Relaxed surfaces of Mn2Pd6Cu (P42/mnm)

Miller indices refer to the conventional cell with roughly a = 8.2 Å, c = 4.0 Å. A slab's termination, or an adsorbate's site, needn't be the most stable one. Unless it was free, the lattice is the bulk crystal's, which may come from another functional.

A (001) slab with OH added as an adsorbate (4 Cu, 1 H, 8 Mn, 1 O and 24 Pd atoms, net moment 0.2 μB), relaxed in RPBE with the first 18 atoms held:
38
Lattice="8.235 0 0 0 8.235 0 0 0 20.346" pbc="T T F"
Cu 0 0 5.921
Pd 5.564 0.15 5.903
Pd 8.085 2.671 5.903
Pd 5.226 3.009 5.882
Pd 3.009 5.226 5.882
Pd 0.15 5.564 5.903
Pd 2.671 8.085 5.903
Mn 2.561 2.561 5.964
Mn 5.674 5.674 5.964
Pd 1.2 1.2 7.915
Pd 4.007 1.415 7.9
Mn 6.716 1.519 7.894
Pd 1.415 4.007 7.9
Cu 4.118 4.118 7.937
Pd 6.82 4.228 7.9
Mn 1.519 6.716 7.894
Pd 4.228 6.82 7.9
Pd 7.035 7.035 7.915
Mn 2.595 2.591 9.919
Pd 5.32 2.948 9.941
Pd 2.936 5.314 9.921
Pd 2.715 8.109 9.935
Cu 0.011 8.213 9.884
Pd 5.564 0.16 9.967
Pd 8.098 2.669 9.956
Pd 0.129 5.505 9.951
Mn 5.666 5.653 9.97
Pd 1.11 1.048 11.934
Pd 3.915 1.471 11.914
Pd 1.497 3.925 11.922
Cu 4.129 4.162 11.92
Mn 1.591 6.639 11.886
Pd 4.296 6.82 11.932
Pd 7.167 7.133 11.943
Mn 6.656 1.553 12.016
Pd 6.837 4.332 12.003
O 6.708 2.618 13.605
H 7.548 2.586 14.097

A (001) slab with OH added as an adsorbate (4 Cu, 1 H, 8 Mn, 1 O and 24 Pd atoms, net moment 0.1 μB), relaxed in RPBE with the first 18 atoms held:
38
Lattice="8.235 0 0 0 8.235 0 0 0 20.346" pbc="T T F"
Cu 0 0 5.921
Pd 5.564 0.15 5.903
Pd 8.085 2.671 5.903
Pd 5.226 3.009 5.882
Pd 3.009 5.226 5.882
Pd 0.15 5.564 5.903
Pd 2.671 8.085 5.903
Mn 2.561 2.561 5.964
Mn 5.674 5.674 5.964
Pd 1.2 1.2 7.915
Pd 4.007 1.415 7.9
Mn 6.716 1.519 7.894
Pd 1.415 4.007 7.9
Cu 4.118 4.118 7.937
Pd 6.82 4.228 7.9
Mn 1.519 6.716 7.894
Pd 4.228 6.82 7.9
Pd 7.035 7.035 7.915
Pd 5.54 0.064 9.932
Pd 8.167 2.694 9.932
Pd 5.376 2.857 9.898
Pd 2.857 5.376 9.898
Pd 0.064 5.54 9.932
Pd 2.694 8.167 9.932
Mn 2.67 2.67 9.953
Mn 5.562 5.562 9.951
Cu 8.233 8.233 9.957
Pd 1.436 1.436 11.883
Pd 4.228 1.431 11.947
Pd 6.795 4.008 11.944
Cu 4.113 4.113 11.865
Pd 1.431 4.228 11.947
Pd 4.008 6.795 11.944
Pd 6.797 6.797 11.893
Mn 6.936 1.296 11.992
Mn 1.296 6.936 11.992
O 0.002 0.002 13.257
H 8.228 8.228 14.231

A (001) slab with O2H added as an adsorbate (4 Cu, 1 H, 8 Mn, 2 O and 24 Pd atoms, net moment 0.2 μB), relaxed in RPBE with the first 18 atoms held:
39
Lattice="8.235 0 0 0 8.235 0 0 0 20.346" pbc="T T F"
Cu 0 0 5.921
Pd 5.564 0.15 5.903
Pd 8.085 2.671 5.903
Pd 5.226 3.009 5.882
Pd 3.009 5.226 5.882
Pd 0.15 5.564 5.903
Pd 2.671 8.085 5.903
Mn 2.561 2.561 5.964
Mn 5.674 5.674 5.964
Pd 1.2 1.2 7.915
Pd 4.007 1.415 7.9
Mn 6.716 1.519 7.894
Pd 1.415 4.007 7.9
Cu 4.118 4.118 7.937
Pd 6.82 4.228 7.9
Mn 1.519 6.716 7.894
Pd 4.228 6.82 7.9
Pd 7.035 7.035 7.915
Cu 8.229 0.005 9.921
Mn 2.604 2.603 9.946
Pd 8.116 2.714 9.945
Pd 5.344 2.909 9.921
Pd 2.907 5.335 9.907
Pd 0.095 5.544 9.935
Pd 2.718 8.121 9.939
Pd 5.552 0.093 9.951
Mn 5.623 5.629 9.958
Pd 1.145 1.143 11.935
Pd 3.997 1.44 11.923
Mn 6.704 1.56 11.874
Pd 1.447 3.996 11.916
Cu 4.084 4.087 11.87
Mn 1.543 6.702 11.864
Pd 6.757 4.255 12.005
Pd 4.199 6.771 11.987
Pd 7.146 7.153 12.011
O 6.796 5.775 13.655
O 5.43 6.138 14.174
H 5.134 5.27 14.514

A (001) slab with O2H added as an adsorbate (4 Cu, 1 H, 8 Mn, 2 O and 24 Pd atoms, net moment 1.5 μB), relaxed in RPBE with the first 18 atoms held:
39
Lattice="8.235 0 0 0 8.235 0 0 0 20.346" pbc="T T F"
Cu 0 0 5.921
Pd 5.564 0.15 5.903
Pd 8.085 2.671 5.903
Pd 5.226 3.009 5.882
Pd 3.009 5.226 5.882
Pd 0.15 5.564 5.903
Pd 2.671 8.085 5.903
Mn 2.561 2.561 5.964
Mn 5.674 5.674 5.964
Pd 1.2 1.2 7.915
Pd 4.007 1.415 7.9
Mn 6.716 1.519 7.894
Pd 1.415 4.007 7.9
Cu 4.118 4.118 7.937
Pd 6.82 4.228 7.9
Mn 1.519 6.716 7.894
Pd 4.228 6.82 7.9
Pd 7.035 7.035 7.915
Pd 5.524 0.085 9.934
Cu 8.195 0.086 9.881
Pd 5.29 2.87 9.931
Mn 5.668 5.61 9.865
Pd 2.644 8.041 9.944
Mn 2.578 2.575 9.968
Pd 8.111 2.797 9.973
Pd 2.938 5.271 9.959
Pd 0.176 5.64 9.978
Pd 1.037 1.26 11.922
Mn 6.617 1.589 11.877
Cu 4.066 3.945 11.922
Pd 6.682 4.34 11.91
Pd 4.477 6.586 11.927
Pd 3.926 1.267 11.976
Pd 1.342 4.021 11.992
Pd 7.214 7.201 11.953
Mn 1.806 6.816 12.245
O 2.385 0.078 13.034
O 1.51 5.522 13.62
H 2.295 5.375 14.176

A (001) slab (4 Cu, 8 Mn and 24 Pd atoms), relaxed in RPBE with the first 18 atoms held:
36
Lattice="8.235 0 0 0 8.235 0 0 0 20.346" pbc="T T F"
Cu 0 0 5.921
Pd 5.564 0.15 5.903
Pd 8.085 2.671 5.903
Pd 5.226 3.009 5.882
Pd 3.009 5.226 5.882
Pd 0.15 5.564 5.903
Pd 2.671 8.085 5.903
Mn 2.561 2.561 5.964
Mn 5.674 5.674 5.964
Pd 1.2 1.2 7.915
Pd 4.007 1.415 7.9
Mn 6.716 1.519 7.894
Pd 1.415 4.007 7.9
Cu 4.118 4.118 7.937
Pd 6.82 4.228 7.9
Mn 1.519 6.716 7.894
Pd 4.228 6.82 7.9
Pd 7.035 7.035 7.915
Cu 0 0 9.904
Pd 5.533 0.113 9.944
Pd 8.122 2.701 9.946
Pd 5.314 2.919 9.928
Pd 2.92 5.314 9.929
Pd 0.114 5.533 9.945
Mn 5.639 5.638 9.945
Pd 2.701 8.122 9.946
Mn 2.595 2.596 9.951
Pd 3.966 1.443 11.94
Mn 6.674 1.558 11.878
Pd 1.443 3.966 11.941
Cu 4.115 4.115 11.926
Pd 6.785 4.272 11.936
Mn 1.559 6.675 11.879
Pd 4.273 6.785 11.937
Pd 1.102 1.102 11.967
Pd 7.131 7.13 11.96
